Relaxed crystal structures

In3AsSe6 (P-1), relaxed in r2SCAN+rVV10:
{"group": "P-1", "cell": {"a": 4.043, "b": 11.41, "c": 12.851, "alpha": 108.5, "beta": 92.4, "gamma": 102.27}, "sites": [["In", "2i", 0.0411, 0.1721, 0.1185], ["In", "2i", 0.2369, 0.6769, 0.2775], ["In", "2i", 0.347, 0.6409, 0.6429], ["As", "2i", 0.1261, 0.0899, 0.7663], ["Se", "2i", 0.0459, 0.192, 0.3383], ["Se", "2i", 0.2651, 0.5461, 0.4054], ["Se", "2i", 0.2572, 0.9506, 0.0939], ["Se", "2i", 0.2898, 0.3358, 0.8579], ["Se", "2i", 0.2704, 0.9144, 0.3806], ["Se", "2i", 0.3694, 0.6657, 0.8599]]}

BiInTe (Pbam), relaxed in r2SCAN+rVV10:
{"group": "Pbam", "cell": {"a": 17.494, "b": 10.893, "c": 4.389}, "sites": [["In", "4g", 0.2487, 0.6887, 0], ["In", "4h", 0.3813, 0.909, 0.5], ["Te", "4h", 0.2224, 0.8546, 0.5], ["Te", "4g", 0.3991, 0.0764, 0], ["Bi", "4g", 0.3947, 0.5591, 0], ["Bi", "4h", 0.4796, 0.6966, 0.5]]}
